Relaxed structures from a DFT study of Zn(Me-amd) adsorbed on Ni(111)

They can include metastable forms and reference structures, such as a clean host or a free molecule. Learned potentials proposed many of the starting structures, and made any amorphous part.

A slab (C4H9N2Ni64Zn, net moment 38.7 μB), relaxed in rev-vdW-DF2 with the first 32 atoms held:
80
Lattice="9.8909 0 0 -4.9455 8.5658 0 0 0 25" pbc="T T F"
Ni 0 0 6
Ni 2.473 0 6
Ni 4.946 0 6
Ni 7.418 0 6
Ni -1.236 2.141 6
Ni 1.236 2.141 6
Ni 3.709 2.141 6
Ni 6.182 2.141 6
Ni -2.473 4.283 6
Ni 0 4.283 6
Ni 2.473 4.283 6
Ni 4.946 4.283 6
Ni -3.709 6.424 6
Ni -1.236 6.424 6
Ni 1.236 6.424 6
Ni 3.709 6.424 6
Ni 0 1.428 8.019
Ni 2.473 1.428 8.019
Ni 4.946 1.428 8.019
Ni 7.418 1.428 8.019
Ni -1.236 3.569 8.019
Ni 1.236 3.569 8.019
Ni 3.709 3.569 8.019
Ni 6.182 3.569 8.019
Ni -2.473 5.71 8.019
Ni 0 5.71 8.019
Ni 2.473 5.71 8.019
Ni 4.946 5.71 8.019
Ni -3.709 7.852 8.019
Ni -1.236 7.852 8.019
Ni 1.236 7.852 8.019
Ni 3.709 7.852 8.019
Ni 1.26 0.705 10.007
Ni 6.189 0.703 10.04
Ni 8.649 0.704 10.04
Ni 0.013 2.845 10.018
Ni 2.487 2.835 10.013
Ni 4.946 2.855 10.018
Ni 7.427 2.858 10.022
Ni -1.232 4.997 10.024
Ni 1.241 4.996 10.021
Ni 3.709 5.004 10.031
Ni 6.182 5.014 10.046
Ni -2.483 7.135 10.039
Ni 0.005 7.133 10.048
Ni 2.465 7.14 10.044
Ni 3.743 0.681 10.081
Ni 4.924 7.125 10.064
Ni 0.043 0.075 11.979
Ni 1.257 2.14 12.021
Ni 3.73 2.126 12.024
Ni -1.218 2.183 12.018
Ni 6.186 2.201 11.99
Ni 2.466 4.213 11.982
Ni -2.477 4.303 12.034
Ni -0.013 4.262 12.013
Ni 4.95 4.273 12.015
Ni -1.27 6.412 12.016
Ni -2.443 8.564 12.05
Ni 7.473 0.076 12.087
Ni 1.187 6.34 12.092
Ni 3.613 6.347 12.114
Ni 6.154 6.441 12.105
Ni 0.075 8.537 12.19
N 1.434 8.262 13.615
C 1.573 6.875 13.985
Zn 4.668 7.533 13.961
N 2.901 6.406 14.092
H 6.303 1.656 14.403
H 2.457 4.328 14.415
C 6.277 0.618 14.767
H 4.127 4.836 14.759
C 3.076 5.148 14.835
H -0.423 6.81 14.777
H 0.443 5.269 14.923
C 0.556 6.358 14.987
H 5.34 0.464 15.327
H 7.137 0.461 15.446
H 2.812 5.278 15.899
H 0.857 6.615 16.021

A slab (C4H9N2Ni64Zn, net moment 39.4 μB), relaxed in rev-vdW-DF2 with the first 32 atoms held:
80
Lattice="9.8909 0 0 -4.9455 8.5658 0 0 0 25" pbc="T T F"
Ni 0 0 6
Ni 2.473 0 6
Ni 4.946 0 6
Ni 7.418 0 6
Ni -1.236 2.141 6
Ni 1.236 2.141 6
Ni 3.709 2.141 6
Ni 6.182 2.141 6
Ni -2.473 4.283 6
Ni 0 4.283 6
Ni 2.473 4.283 6
Ni 4.946 4.283 6
Ni -3.709 6.424 6
Ni -1.236 6.424 6
Ni 1.236 6.424 6
Ni 3.709 6.424 6
Ni 0 1.428 8.019
Ni 2.473 1.428 8.019
Ni 4.946 1.428 8.019
Ni 7.418 1.428 8.019
Ni -1.236 3.569 8.019
Ni 1.236 3.569 8.019
Ni 3.709 3.569 8.019
Ni 6.182 3.569 8.019
Ni -2.473 5.71 8.019
Ni 0 5.71 8.019
Ni 2.473 5.71 8.019
Ni 4.946 5.71 8.019
Ni -3.709 7.852 8.019
Ni -1.236 7.852 8.019
Ni 1.236 7.852 8.019
Ni 3.709 7.852 8.019
Ni 3.716 0.71 10.028
Ni 6.193 0.713 10.019
Ni 2.462 2.838 10.049
Ni 7.435 2.846 10.021
Ni 4.946 2.852 10.017
Ni -1.233 4.988 10.028
Ni 1.239 4.994 10.021
Ni 3.717 4.993 10.015
Ni 6.189 4.991 10.025
Ni -2.467 7.139 10.021
Ni 0.007 7.14 10.031
Ni 2.48 7.142 10.024
Ni 4.955 7.156 10.048
Ni 1.234 0.716 10.073
Ni 8.68 0.703 10.064
Ni 0.018 2.838 10.062
Ni 3.726 2.138 12.011
Ni -1.24 2.16 12.039
Ni 6.156 2.162 12.008
Ni -2.469 4.283 12.038
Ni -0.003 4.303 12.013
Ni 2.487 4.3 11.997
Ni 4.947 4.286 12.016
Ni -3.682 6.398 12.003
Ni -1.222 6.418 12.028
Ni 1.24 6.421 12.024
Ni 3.707 6.405 11.998
Ni -2.431 8.542 12.012
Ni 2.464 8.543 12.031
Ni 0.014 8.56 12.042
Ni 1.252 2.158 12.182
Ni -4.928 8.538 12.192
Zn 7.281 1.462 13.974
N 1.307 2.031 14.086
N -4.677 8.523 14.095
H 1.875 4.043 14.231
H 4.009 6.818 14.274
C 0.929 0.929 14.739
C 1.894 3.131 14.852
C 4.778 7.353 14.856
H 5.605 6.641 15.038
H 2.949 2.939 15.12
H 1.319 3.352 15.767
H 4.321 7.629 15.822
C 1.254 0.766 16.207
H -3.47 8.283 16.439
H 2.124 1.366 16.49
H 0.407 1.077 16.841

A slab (C4H9N2Ni64Zn, net moment 39.1 μB), relaxed in rev-vdW-DF2 with the first 32 atoms held:
80
Lattice="9.8909 0 0 -4.9455 8.5658 0 0 0 25" pbc="T T F"
Ni 0 0 6
Ni 2.473 0 6
Ni 4.946 0 6
Ni 7.418 0 6
Ni -1.236 2.141 6
Ni 1.236 2.141 6
Ni 3.709 2.141 6
Ni 6.182 2.141 6
Ni -2.473 4.283 6
Ni 0 4.283 6
Ni 2.473 4.283 6
Ni 4.946 4.283 6
Ni -3.709 6.424 6
Ni -1.236 6.424 6
Ni 1.236 6.424 6
Ni 3.709 6.424 6
Ni 0 1.428 8.019
Ni 2.473 1.428 8.019
Ni 4.946 1.428 8.019
Ni 7.418 1.428 8.019
Ni -1.236 3.569 8.019
Ni 1.236 3.569 8.019
Ni 3.709 3.569 8.019
Ni 6.182 3.569 8.019
Ni -2.473 5.71 8.019
Ni 0 5.71 8.019
Ni 2.473 5.71 8.019
Ni 4.946 5.71 8.019
Ni -3.709 7.852 8.019
Ni -1.236 7.852 8.019
Ni 1.236 7.852 8.019
Ni 3.709 7.852 8.019
Ni 1.241 0.701 10.028
Ni 3.705 0.714 10.021
Ni 6.19 0.713 10.016
Ni 8.661 0.697 10.023
Ni 7.429 2.841 9.999
Ni 0.004 2.852 10.017
Ni 2.474 2.856 10.027
Ni 4.954 2.864 10.043
Ni -1.224 5.014 10.029
Ni 1.243 5.005 10.043
Ni 3.72 4.995 10.04
Ni 6.181 5.005 10.017
Ni 4.949 7.132 10.036
Ni -2.447 7.122 10.084
Ni 0.005 7.129 10.052
Ni 2.455 7.116 10.078
Ni 7.424 4.236 11.934
Ni -0.003 0.004 12.032
Ni 2.463 0.028 12.036
Ni 7.429 0.009 12.02
Ni 4.949 0.071 11.973
Ni 1.242 2.136 12.026
Ni 6.199 2.147 12.026
Ni 8.66 2.126 12.015
Ni 3.711 2.163 12.029
Ni 0.011 4.228 11.99
Ni 2.494 4.274 12.018
Ni 3.7 6.426 12.044
Ni 4.969 4.294 12.079
Ni 6.158 6.444 12.059
Ni 1.222 6.412 12.196
Ni -1.202 6.473 12.206
N 0.023 6.418 13.798
Zn -2.722 5.47 13.929
H 0.207 8.529 14.09
C 0.008 5.267 14.629
C 0.184 7.599 14.689
H 2.143 5.373 14.84
H 1.477 3.726 14.908
N -1.143 4.757 14.974
H -0.734 2.698 15.215
C 1.303 4.772 15.21
H 1.131 7.545 15.256
H -0.666 7.666 15.392
C -1.196 3.534 15.768
H 7.646 3.277 15.959
H 1.272 4.798 16.313
H -0.676 3.65 16.733

A slab (C4H9N2Ni64Zn, net moment 38.9 μB), relaxed in rev-vdW-DF2 with the first 32 atoms held:
80
Lattice="9.8909 0 0 -4.9455 8.5658 0 0 0 25" pbc="T T F"
Ni 0 0 6
Ni 2.473 0 6
Ni 4.946 0 6
Ni 7.418 0 6
Ni -1.236 2.141 6
Ni 1.236 2.141 6
Ni 3.709 2.141 6
Ni 6.182 2.141 6
Ni -2.473 4.283 6
Ni 0 4.283 6
Ni 2.473 4.283 6
Ni 4.946 4.283 6
Ni -3.709 6.424 6
Ni -1.236 6.424 6
Ni 1.236 6.424 6
Ni 3.709 6.424 6
Ni 0 1.428 8.019
Ni 2.473 1.428 8.019
Ni 4.946 1.428 8.019
Ni 7.418 1.428 8.019
Ni -1.236 3.569 8.019
Ni 1.236 3.569 8.019
Ni 3.709 3.569 8.019
Ni 6.182 3.569 8.019
Ni -2.473 5.71 8.019
Ni 0 5.71 8.019
Ni 2.473 5.71 8.019
Ni 4.946 5.71 8.019
Ni -3.709 7.852 8.019
Ni -1.236 7.852 8.019
Ni 1.236 7.852 8.019
Ni 3.709 7.852 8.019
Ni 1.24 0.716 10.032
Ni 3.715 0.707 10.029
Ni 6.186 0.708 10.026
Ni 8.657 0.71 10.034
Ni 2.471 2.848 10.015
Ni 0.007 2.852 10.023
Ni 4.946 2.852 10.032
Ni 7.428 2.851 10.034
Ni -1.236 4.999 10.016
Ni 3.724 5.004 10.005
Ni 6.189 4.998 10.031
Ni -2.463 7.14 10.033
Ni 4.947 7.143 10.034
Ni 1.237 5.018 10.054
Ni 0.024 7.12 10.077
Ni 2.457 7.119 10.076
Ni 2.537 4.287 11.944
Ni 0.007 -0.001 12.034
Ni 2.47 0.001 12.029
Ni 4.939 0.005 12.013
Ni 7.427 0 12.013
Ni 3.711 2.14 12.034
Ni 6.185 2.143 12.022
Ni 8.656 2.137 12.048
Ni -0.045 4.282 11.992
Ni 4.963 4.281 12.025
Ni 7.409 4.28 12.029
Ni -3.707 6.426 12.035
Ni -1.254 6.415 12.025
Ni 3.732 6.421 12.026
Ni 1.233 2.133 12.054
Ni 1.244 6.386 12.409
Zn 1.266 3.708 13.878
H -0.099 8.221 14.171
N 1.338 6.696 14.353
H 6.47 0.268 14.587
C 0.813 8.004 14.762
N 2.175 4.705 15.247
C 2.04 6.035 15.283
H 0.501 8.012 15.82
H 3.068 2.944 15.929
H 4.163 4.336 15.929
C 3.121 4.024 16.122
H 2.756 7.864 16.211
C 2.716 6.789 16.406
H 3.749 6.428 16.515
H 2.899 4.186 17.191
H 2.209 6.621 17.37

A slab (C4H9N2Ni64Zn, net moment 38.3 μB), relaxed in rev-vdW-DF2 with the first 32 atoms held:
80
Lattice="9.8909 0 0 -4.9455 8.5658 0 0 0 25" pbc="T T F"
Ni 0 0 6
Ni 2.473 0 6
Ni 4.946 0 6
Ni 7.418 0 6
Ni -1.236 2.141 6
Ni 1.236 2.141 6
Ni 3.709 2.141 6
Ni 6.182 2.141 6
Ni -2.473 4.283 6
Ni 0 4.283 6
Ni 2.473 4.283 6
Ni 4.946 4.283 6
Ni -3.709 6.424 6
Ni -1.236 6.424 6
Ni 1.236 6.424 6
Ni 3.709 6.424 6
Ni 0 1.428 8.019
Ni 2.473 1.428 8.019
Ni 4.946 1.428 8.019
Ni 7.418 1.428 8.019
Ni -1.236 3.569 8.019
Ni 1.236 3.569 8.019
Ni 3.709 3.569 8.019
Ni 6.182 3.569 8.019
Ni -2.473 5.71 8.019
Ni 0 5.71 8.019
Ni 2.473 5.71 8.019
Ni 4.946 5.71 8.019
Ni -3.709 7.852 8.019
Ni -1.236 7.852 8.019
Ni 1.236 7.852 8.019
Ni 3.709 7.852 8.019
Ni 1.249 0.71 10.032
Ni 6.184 0.71 10.029
Ni 8.658 0.705 10.017
Ni 2.502 2.847 10.047
Ni 7.42 2.849 10.029
Ni 0.015 2.856 10.019
Ni 4.965 2.861 10.043
Ni 1.234 4.992 10.011
Ni 3.726 4.996 10.035
Ni -2.458 7.143 10.022
Ni -0.012 7.128 10.034
Ni 2.471 7.126 10.026
Ni 4.942 7.138 10.006
Ni 3.721 0.737 10.062
Ni -1.263 4.979 10.074
Ni 6.183 4.987 10.066
Ni 0.01 0.012 12.029
Ni 2.502 0.026 12.039
Ni -1.175 2.103 11.986
Ni 1.265 2.14 12.022
Ni 0.016 4.276 12.02
Ni 2.43 4.314 11.988
Ni 1.224 6.417 12.027
Ni -3.72 6.517 11.971
Ni 3.703 6.452 12.029
Ni 0.012 8.523 12.018
Ni 2.492 8.534 12.016
Ni 6.252 2.056 12.092
Ni 4.897 4.327 12.111
Ni -1.258 6.41 12.066
Ni 3.783 2.159 12.164
Ni 7.443 4.178 12.153
N 4.636 3.149 13.626
C 5.919 2.588 13.98
Zn 6.4 5.508 13.976
N 6.947 3.554 14.129
H 2.878 4.015 14.414
H -1.288 2.248 14.496
H 5.04 0.775 14.729
C 3.759 3.463 14.773
H 6.804 0.837 14.92
C -1.767 3.158 14.91
H -1.027 3.97 14.867
C 5.885 1.436 14.967
H 3.418 2.547 15.283
H 4.301 4.101 15.499
H 5.767 1.81 16.002
H 7.856 2.966 15.964
